Relaxed structures: Bi2Te2Se on GeH

In the stack, the two sheets are strained by up to about 3% to share a cell.

The stack (Bi24Ge26H26Se12Te24), relaxed in r2SCAN+rVV10:
112
Lattice="14.638 0 0 -7.319 12.6769 0 0 0 27.9151" pbc="T T F"
H 0 -0.001 7.015
H 10.696 0.974 7.015
H 6.755 1.952 7.017
H 2.816 2.926 7.014
H -1.126 3.896 7.011
H 9.571 4.873 7.017
H 5.634 5.853 7.015
H 1.691 6.827 7.007
H -2.254 7.799 7.01
H 8.446 8.777 7.016
H 4.506 9.754 7.013
H 0.559 10.729 7.011
H -3.381 11.704 7.014
Ge -1.127 3.896 8.549
Ge 1.69 6.83 8.544
Ge -2.25 7.797 8.547
Ge 0.557 10.726 8.548
Ge 0 0 8.553
Ge 10.692 0.968 8.554
Ge 6.75 1.952 8.556
Ge 2.813 2.933 8.552
Ge 9.574 4.868 8.556
Ge 5.636 5.857 8.554
Ge 8.453 8.776 8.554
Ge 4.506 9.753 8.551
Ge -3.381 11.705 8.552
Ge -0.558 6.173 9.248
Ge 8.435 0.323 9.267
Ge 4.497 1.303 9.27
Ge 0.566 2.276 9.265
Ge 11.263 3.241 9.267
Ge 7.32 4.226 9.273
Ge 3.382 5.212 9.258
Ge 10.14 7.143 9.265
Ge 6.198 8.133 9.267
Ge 2.249 9.107 9.251
Ge -1.694 10.072 9.256
Ge -5.63 11.051 9.271
Ge 5.066 12.027 9.269
H 8.437 0.324 10.807
H 4.503 1.301 10.81
H 0.571 2.275 10.805
H 11.265 3.245 10.807
H 7.32 4.227 10.814
H 3.384 5.21 10.797
H -0.557 6.171 10.785
H 10.136 7.143 10.805
H 6.192 8.133 10.807
H 2.245 9.108 10.789
H -1.697 10.069 10.795
H -5.631 11.05 10.811
H 5.065 12.03 10.809
Te 2.749 0.172 13.612
Te 10.074 0.17 13.615
Te -0.92 2.284 13.619
Te 6.411 2.282 13.611
Te 2.742 4.386 13.629
Te 10.063 4.4 13.615
Te -0.916 6.515 13.643
Te 6.41 6.5 13.615
Te -4.568 8.63 13.619
Te 2.757 8.612 13.638
Te -0.899 10.742 13.629
Te 6.412 10.729 13.612
Bi 0.31 0.168 15.404
Bi 7.631 0.172 15.407
Bi 3.97 2.278 15.407
Bi 11.288 2.283 15.405
Bi 0.309 4.392 15.417
Bi 7.628 4.396 15.404
Bi -3.356 6.509 15.413
Bi 3.972 6.505 15.415
Bi 0.31 8.623 15.422
Bi 7.627 8.622 15.405
Bi -3.352 10.736 15.409
Bi 3.974 10.738 15.411
Se 5.193 0.17 17.294
Se 12.51 0.17 17.29
Se 1.529 2.281 17.288
Se 8.849 2.283 17.299
Se -2.133 4.397 17.296
Se 5.19 4.393 17.298
Se 1.531 6.507 17.292
Se 8.848 6.508 17.295
Se -2.13 8.622 17.29
Se 5.19 8.619 17.29
Se -5.789 10.735 17.288
Se 1.532 10.736 17.295
Bi 2.752 0.172 19.175
Bi 10.067 0.173 19.173
Bi -0.912 2.283 19.175
Bi 6.41 2.284 19.171
Bi 2.752 4.396 19.174
Bi 10.067 4.394 19.172
Bi -0.91 6.508 19.175
Bi 6.411 6.507 19.173
Bi -4.57 8.619 19.175
Bi 2.749 8.622 19.175
Bi -0.91 10.736 19.174
Bi 6.408 10.734 19.176
Te 0.311 0.17 20.958
Te 7.63 0.169 20.959
Te 3.968 2.283 20.959
Te 11.289 2.283 20.96
Te 0.309 4.396 20.959
Te 7.629 4.396 20.96
Te -3.349 6.51 20.959
Te 3.97 6.508 20.959
Te 0.31 8.621 20.959
Te 7.629 8.622 20.959
Te -3.35 10.735 20.958
Te 3.97 10.733 20.959
